Relaxed structures: Fm-3m LiBr(100) on Fd-3m MgAl2O4(110)

6 cells of LiBr(100) on 2 of MgAl2O4(110), with [011] along [001]; the film is strained by +4.8% and −1.2% in the plane and −1.0% along its normal. The learned potential PET-MAD placed the film on the substrate, for up to three pairs of terminations. DFT then relaxed up to 6 Å on each side of the interface, with the rest of the substrate held and the rest of the film rigid, and the same atoms of each slab alone.

The interface (56 Al, 42 Br, 42 Li, 28 Mg and 112 O atoms), relaxed in r2SCAN+rVV10:
280
Lattice="0 8.0617 0 -11.401 0 0 0 0 51.2" pbc="T T F"
O -7.704 4.549 6.622
O -2.004 4.549 6.622
O -8.472 1.198 6.827
O -2.772 1.198 6.827
Al -8.395 3.001 6.955
Al -2.694 3.001 6.955
Mg -8.451 5.984 7.821
Mg -2.751 5.984 7.821
O -9.925 2.97 7.885
O -4.225 2.97 7.885
Mg -5.924 4.125 7.874
Mg -0.223 4.125 7.874
O -9.999 7.169 8.03
O -4.298 7.169 8.03
Al -9.83 0.89 8.101
Al -4.129 0.89 8.101
O -7.023 7.204 8.138
O -1.322 7.204 8.138
Al -7.235 0.88 8.243
Al -1.535 0.88 8.243
O -7.191 2.736 8.286
O -1.491 2.736 8.286
O -11.335 0.906 9.162
O -5.634 0.906 9.162
Al -11.342 6.991 9.314
Al -5.642 6.991 9.314
O -8.62 1.151 9.444
O -2.92 1.151 9.444
O -11.397 5.119 9.542
O -5.697 5.119 9.542
Al -8.533 3.035 9.589
Al -2.833 3.035 9.589
O -8.538 4.902 9.569
O -2.838 4.902 9.569
Mg -11.393 1.99 10.826
Mg -5.693 1.99 10.826
Al -9.982 5.048 10.85
Al -4.281 5.048 10.85
O -9.838 3.14 10.883
O -7.262 3.13 10.935
O -4.138 3.14 10.883
O -1.561 3.13 10.935
Al -7.115 5.063 10.863
Al -1.414 5.063 10.863
O -10.142 6.923 10.854
O -6.945 6.942 10.874
O -4.442 6.923 10.854
O -1.244 6.942 10.874
Mg -8.552 7.974 10.929
Mg -2.851 7.974 10.929
O -8.551 4.93 12.137
O -2.85 4.93 12.137
O -5.7 5.147 12.137
O 0 5.147 12.137
Al -8.551 3.023 12.291
Al -2.85 3.023 12.291
Al -5.7 7.054 12.291
Al 0 7.054 12.291
O -5.7 0.899 12.444
O 0 0.899 12.444
O -8.551 1.116 12.444
O -2.85 1.116 12.444
Al -9.976 1.008 13.716
Al -7.126 1.008 13.716
Al -4.275 1.008 13.716
Al -1.425 1.008 13.716
O -9.823 2.915 13.716
O -7.279 2.915 13.716
O -4.122 2.915 13.716
O -1.578 2.915 13.716
Mg -5.7 4.031 13.716
Mg 0 4.031 13.716
Mg -8.551 6.046 13.716
Mg -2.85 6.046 13.716
O -10.129 7.162 13.716
O -6.972 7.162 13.716
O -4.429 7.162 13.716
O -1.272 7.162 13.716
O -5.7 0.899 14.987
O 0 0.899 14.987
O -8.551 1.116 14.987
O -2.85 1.116 14.987
Al -8.551 3.023 15.141
Al -2.85 3.023 15.141
Al -5.7 7.054 15.141
Al 0 7.054 15.141
O -8.551 4.93 15.294
O -2.85 4.93 15.294
O -5.7 5.147 15.294
O 0 5.147 15.294
Mg -8.551 0 16.566
Mg -2.85 0 16.566
Mg -5.7 2.015 16.566
Mg 0 2.015 16.566
O -9.823 3.131 16.566
O -7.279 3.131 16.566
O -4.122 3.131 16.566
O -1.578 3.131 16.566
Al -9.976 5.039 16.566
Al -7.126 5.039 16.566
Al -4.275 5.039 16.566
Al -1.425 5.039 16.566
O -10.129 6.946 16.566
O -6.972 6.946 16.566
O -4.429 6.946 16.566
O -1.272 6.946 16.566
O -8.551 4.93 17.838
O -2.85 4.93 17.838
O -5.7 5.147 17.838
O 0 5.147 17.838
Al -8.551 3.023 17.991
Al -2.85 3.023 17.991
Al -5.7 7.054 17.991
Al 0 7.054 17.991
O -5.7 0.899 18.144
O 0 0.899 18.144
O -8.551 1.116 18.144
O -2.85 1.116 18.144
Al -9.976 1.008 19.416
Al -7.126 1.008 19.416
Al -4.275 1.008 19.416
Al -1.425 1.008 19.416
O -9.823 2.915 19.416
O -7.279 2.915 19.416
O -4.122 2.915 19.416
O -1.578 2.915 19.416
Mg -5.7 4.031 19.416
Mg 0 4.031 19.416
Mg -8.551 6.046 19.416
Mg -2.85 6.046 19.416
O -10.129 7.162 19.416
O -6.972 7.162 19.416
O -4.429 7.162 19.416
O -1.272 7.162 19.416
O -5.7 0.899 20.688
O 0 0.899 20.688
O -8.551 1.116 20.688
O -2.85 1.116 20.688
Al -8.551 3.023 20.841
Al -2.85 3.023 20.841
Al -5.7 7.054 20.841
Al 0 7.054 20.841
O -8.551 4.93 20.994
O -2.85 4.93 20.994
O -5.7 5.147 20.994
O 0 5.147 20.994
O -7.28 3.154 22.212
O -4.12 3.154 22.212
O -6.961 6.926 22.233
O -4.44 6.926 22.233
Mg -8.547 7.985 22.225
Mg -2.853 7.985 22.225
Mg 0 1.948 22.28
Mg -5.7 2.055 22.256
O -9.855 3.146 22.299
O -1.546 3.146 22.299
Al -9.962 5.059 22.268
Al -7.109 5.059 22.282
Al -4.292 5.059 22.282
Al -1.439 5.059 22.268
O -10.167 6.952 22.293
O -1.233 6.952 22.293
Al -8.476 3.079 23.634
Al -2.924 3.079 23.634
O -8.543 4.949 23.552
O -2.858 4.949 23.552
O -5.7 5.12 23.593
O 0 5.088 23.583
O -8.594 1.183 23.684
O -2.807 1.183 23.684
O -5.7 0.873 23.785
Al -5.7 6.993 23.765
Al 0 6.9 23.874
O 0 1.318 24.231
Mg 0 3.498 24.659
Al -7.187 0.93 24.848
Al -4.213 0.93 24.848
O -7.099 2.784 24.922
O -4.301 2.784 24.923
Al -9.773 0.952 25.045
Al -1.627 0.952 25.045
O -7.049 7.244 24.968
O -4.351 7.244 24.968
O -10.04 7.258 25.02
O -1.361 7.258 25.02
O -9.662 2.98 25.188
O -1.739 2.98 25.187
Mg -8.479 6.024 25.287
Mg -2.921 6.024 25.287
Mg -5.7 4.201 25.421
O -8.372 1.151 26.31
O -3.027 1.151 26.31
Al -8.256 3.032 26.331
Al -3.144 3.032 26.331
O -7.673 4.679 26.523
O -3.726 4.679 26.524
Li -7.704 0.493 27.981
Li -3.693 0.494 27.982
Br -5.699 2.507 28.078
Li -7.538 5.175 28.293
Li -3.858 5.175 28.293
Br -5.698 6.917 28.428
Br -9.636 2.939 28.492
Br -1.76 2.938 28.49
Br -9.598 6.878 28.479
Br -1.798 6.878 28.478
Li -11.399 0.706 28.772
Li -11.399 5.003 28.758
Br -7.607 0.855 31.112
Br -3.789 0.855 31.111
Li -5.698 2.78 31.068
Br -7.569 4.84 31.067
Br -3.827 4.839 31.067
Li -5.699 6.953 31.076
Br -11.398 0.883 31.223
Li -9.393 2.864 31.218
Li -2.003 2.864 31.218
Br -11.399 4.879 31.238
Li -9.421 6.887 31.156
Li -1.976 6.886 31.156
Li -11.399 0.845 33.833
Li -7.598 0.845 33.833
Li -3.798 0.845 33.833
Br -9.498 2.86 33.833
Br -5.698 2.86 33.833
Br -1.898 2.86 33.833
Li -11.399 4.875 33.833
Li -7.598 4.875 33.833
Li -3.798 4.875 33.833
Br -9.498 6.891 33.833
Br -5.698 6.891 33.833
Br -1.898 6.891 33.833
Br -11.399 0.845 36.527
Br -7.598 0.845 36.527
Br -3.798 0.845 36.527
Li -9.498 2.86 36.527
Li -5.698 2.86 36.527
Li -1.898 2.86 36.527
Br -11.399 4.875 36.527
Br -7.598 4.875 36.527
Br -3.798 4.875 36.527
Li -9.498 6.891 36.527
Li -5.698 6.891 36.527
Li -1.898 6.891 36.527
Li -11.399 0.845 39.221
Li -7.598 0.845 39.221
Li -3.798 0.845 39.221
Br -9.498 2.86 39.221
Br -5.698 2.86 39.221
Br -1.898 2.86 39.221
Li -11.399 4.875 39.221
Li -7.598 4.875 39.221
Li -3.798 4.875 39.221
Br -9.498 6.891 39.221
Br -5.698 6.891 39.221
Br -1.898 6.891 39.221
Br -11.398 0.841 41.873
Br -7.598 0.841 41.873
Br -3.797 0.841 41.873
Br -11.398 4.871 41.873
Br -7.598 4.871 41.873
Br -3.797 4.871 41.873
Li -9.485 2.869 41.954
Li -5.684 2.869 41.954
Li -1.884 2.869 41.954
Li -9.485 6.899 41.954
Li -5.684 6.899 41.954
Li -1.884 6.899 41.954
Li -11.394 0.848 44.419
Li -7.593 0.848 44.419
Li -3.793 0.848 44.419
Li -11.394 4.878 44.419
Li -7.593 4.878 44.419
Li -3.793 4.878 44.419
Br -9.495 2.856 44.641
Br -5.694 2.856 44.641
Br -1.894 2.856 44.641
Br -9.495 6.887 44.641
Br -5.694 6.887 44.641
Br -1.894 6.887 44.641

The strained slab of Fm-3m LiBr(100) alone (42 Br and 42 Li atoms), relaxed in r2SCAN+rVV10:
84
Lattice="0 8.0617 0 -11.401 0 0 0 0 30.24" pbc="T T F"
Br -9.495 2.859 7.006
Br -5.695 2.859 7.006
Br -1.894 2.859 7.006
Br -9.495 6.89 7.006
Br -5.695 6.89 7.006
Br -1.894 6.89 7.006
Li -11.396 0.847 7.229
Li -7.595 0.847 7.229
Li -3.795 0.847 7.229
Li -11.396 4.878 7.229
Li -7.595 4.878 7.229
Li -3.795 4.878 7.229
Li -9.496 2.864 9.693
Li -5.696 2.864 9.693
Li -1.896 2.864 9.693
Li -9.496 6.895 9.693
Li -5.696 6.895 9.693
Li -1.896 6.895 9.693
Br -11.396 0.846 9.774
Br -7.595 0.846 9.774
Br -3.795 0.846 9.774
Br -11.396 4.877 9.774
Br -7.595 4.877 9.774
Br -3.795 4.877 9.774
Li -11.397 0.848 12.425
Li -7.597 0.848 12.425
Li -3.796 0.848 12.425
Br -9.497 2.864 12.425
Br -5.697 2.864 12.425
Br -1.896 2.864 12.425
Li -11.397 4.879 12.425
Li -7.597 4.879 12.425
Li -3.796 4.879 12.425
Br -9.497 6.894 12.425
Br -5.697 6.894 12.425
Br -1.896 6.894 12.425
Br -11.397 0.848 15.12
Br -7.597 0.848 15.12
Br -3.796 0.848 15.12
Li -9.497 2.864 15.12
Li -5.697 2.864 15.12
Li -1.896 2.864 15.12
Br -11.397 4.879 15.12
Br -7.597 4.879 15.12
Br -3.796 4.879 15.12
Li -9.497 6.894 15.12
Li -5.697 6.894 15.12
Li -1.896 6.894 15.12
Li -11.397 0.848 17.814
Li -7.597 0.848 17.814
Li -3.796 0.848 17.814
Br -9.497 2.864 17.814
Br -5.697 2.864 17.814
Br -1.896 2.864 17.814
Li -11.397 4.879 17.814
Li -7.597 4.879 17.814
Li -3.796 4.879 17.814
Br -9.497 6.894 17.814
Br -5.697 6.894 17.814
Br -1.896 6.894 17.814
Br -11.397 0.844 20.466
Br -7.596 0.844 20.466
Br -3.796 0.844 20.466
Li -9.483 2.872 20.547
Li -5.683 2.872 20.547
Li -1.883 2.872 20.547
Br -11.397 4.875 20.466
Br -7.596 4.875 20.466
Br -3.796 4.875 20.466
Li -9.483 6.903 20.547
Li -5.683 6.903 20.547
Li -1.883 6.903 20.547
Li -11.392 0.851 23.011
Li -7.592 0.851 23.011
Li -3.792 0.851 23.011
Li -11.392 4.882 23.011
Li -7.592 4.882 23.011
Li -3.792 4.882 23.011
Br -9.493 2.86 23.234
Br -5.693 2.86 23.234
Br -1.893 2.86 23.234
Br -9.493 6.89 23.234
Br -5.693 6.89 23.234
Br -1.893 6.89 23.234
